Relaxed surfaces of Sc5C6Ta2Br (R-3m)

Miller indices refer to the conventional cell with roughly a = 3.3 Å, c = 59.5 Å. A slab's termination, or an adsorbate's site, needn't be the most stable one. Unless it was free, the lattice is the bulk crystal's, which may come from another functional.

A (0001) slab (2 Br, 12 C, 10 Sc and 4 Ta atoms), relaxed in r2SCAN:
28
Lattice="3.2792 0 0 0 5.6797 0 0 0 34.8137" pbc="T T F"
Br 0 5.59 7.575
Sc 1.64 0.901 9.635
Sc 0 3.834 9.707
C 0 1.898 10.682
C 1.64 4.731 10.76
Sc 0 0.006 12.187
Sc 1.64 2.834 12.159
C 1.64 0.95 13.57
C 0 3.786 13.574
Ta 0 1.897 14.796
Ta 1.64 4.73 14.799
C 0 0 16.011
C 1.64 2.841 16.01
Sc 1.64 0.947 17.407
Sc 0 3.786 17.407
C 0 1.893 18.803
C 1.64 4.732 18.804
Ta 1.64 2.843 20.015
Ta 0 5.676 20.018
C 1.64 0.944 21.243
C 0 3.787 21.24
Sc 0 1.887 22.627
Sc 1.64 4.739 22.655
C 1.64 2.842 24.054
C 0 5.674 24.131
Sc 0 3.739 25.107
Sc 1.64 0.992 25.178
Br 0 1.983 27.238

A (0 1 -1 11) slab (5 Br, 30 C, 25 Sc and 10 Ta atoms), relaxed in r2SCAN with the first 27 atoms held:
70
Lattice="3.2792 0 0 1.6396 22.4717 0 0 0 27.8722" pbc="T T F"
C 1.64 16.849 11.612
Ta 3.279 15.334 11.888
C 1.64 13.812 12.16
Sc 3.279 12.132 12.35
Sc 3.279 4.215 12.483
C 1.64 10.412 12.519
Br 1.64 6.63 12.678
C 1.64 2.849 12.837
Sc 3.279 9.046 12.873
Sc 3.279 1.128 13.006
C 3.279 21.92 13.195
Ta 1.64 20.398 13.468
C 3.279 18.884 13.744
Sc 1.64 17.208 13.936
C 3.279 15.533 14.128
Ta 1.64 14.018 14.405
C 3.279 12.496 14.677
Sc 1.64 10.816 14.867
Sc 1.64 2.899 15
C 3.279 9.096 15.035
Br 3.279 5.314 15.194
C 3.279 1.533 15.353
Sc 1.64 7.73 15.389
Sc 3.279 22.284 15.522
C 1.64 20.604 15.712
Ta 3.279 19.082 15.984
C 1.64 17.568 16.261
Sc 3.279 6.409 7.004
C 1.64 5.241 7.527
Sc 3.279 3.445 7.988
C 1.64 1.893 8.283
Ta 3.279 0.427 8.714
C 3.279 21.42 8.822
Sc 1.64 19.74 8.992
C 3.279 18.092 9.188
Br 3.279 8.03 9.304
Ta 1.64 16.649 9.575
C 3.279 15.167 9.705
Sc 1.64 5.486 9.763
Sc 1.64 13.477 9.866
C 3.279 11.865 10.033
C 3.279 4.176 10.245
Sc 1.64 10.498 10.237
Sc 1.64 2.413 10.546
C 3.279 0.736 10.733
Ta 3.279 21.62 11.042
C 1.64 20.159 11.267
Sc 3.279 18.522 11.487
Sc 3.279 15.893 16.385
C 1.64 14.257 16.603
Ta 3.279 12.787 16.837
C 1.64 11.208 17.14
Sc 3.279 9.5 17.335
C 1.64 7.777 17.599
Sc 3.279 1.463 17.651
C 1.64 0.077 17.821
Sc 1.64 20.951 18.009
Sc 3.279 6.433 18.136
C 3.279 19.25 18.164
Ta 1.64 17.77 18.298
Br 1.64 3.925 18.422
C 3.279 16.333 18.679
Sc 1.64 14.67 18.882
C 3.279 13.023 19.038
Ta 1.64 11.49 19.169
C 3.279 10.097 19.573
Sc 1.64 8.421 19.9
C 3.279 6.785 20.28
Sc 1.64 5.512 20.974
Br 3.279 3.904 22.296

A (01-18) slab (4 Br, 24 C, 20 Sc and 8 Ta atoms), relaxed in r2SCAN with the first 26 atoms held:
56
Lattice="3.2792 0 0 0 21.305 0 0 0 27.988" pbc="T T F"
Sc 0 13.049 11.692
Ta 1.64 0.084 11.825
C 1.64 11.361 12.062
C 0 19.918 12.278
Sc 0 10.046 12.575
Br 1.64 7.624 12.667
Sc 1.64 18.277 12.667
Sc 0 5.203 12.759
C 0 16.636 13.056
C 1.64 3.888 13.271
Ta 1.64 15.164 13.509
Sc 0 2.199 13.642
C 1.64 0.554 14.029
C 0 13.685 13.959
Sc 1.64 12.04 14.346
Ta 0 20.38 14.479
C 0 10.351 14.717
C 1.64 18.908 14.932
Sc 1.64 9.036 15.229
Br 0 6.615 15.321
Sc 0 17.267 15.321
Sc 1.64 4.193 15.413
C 1.64 15.626 15.71
C 0 2.878 15.926
Ta 0 14.155 16.163
Sc 1.64 1.19 16.296
Sc 0 6.737 7.08
C 1.64 5.596 7.672
Sc 0 3.933 8.351
C 1.64 2.406 8.821
Br 0 8.423 9.13
Ta 0 1.033 9.399
C 1.64 20.861 9.708
Sc 1.64 6.186 9.868
Sc 0 19.214 10.09
C 0 4.901 10.519
C 1.64 17.56 10.484
Sc 1.64 3.235 11.019
Ta 0 16.185 11.044
C 0 1.564 11.385
C 1.64 14.705 11.361
C 1.64 12.675 16.603
C 0 20.839 16.627
Ta 1.64 19.36 16.944
Sc 0 11.004 16.969
C 1.64 9.339 17.469
C 0 17.984 17.504
Sc 1.64 16.33 17.898
Sc 0 8.053 18.12
C 0 14.683 18.28
Ta 1.64 13.207 18.589
Br 1.64 5.816 18.858
C 0 11.833 19.167
Sc 1.64 10.306 19.637
C 0 8.644 20.316
Sc 1.64 7.502 20.908
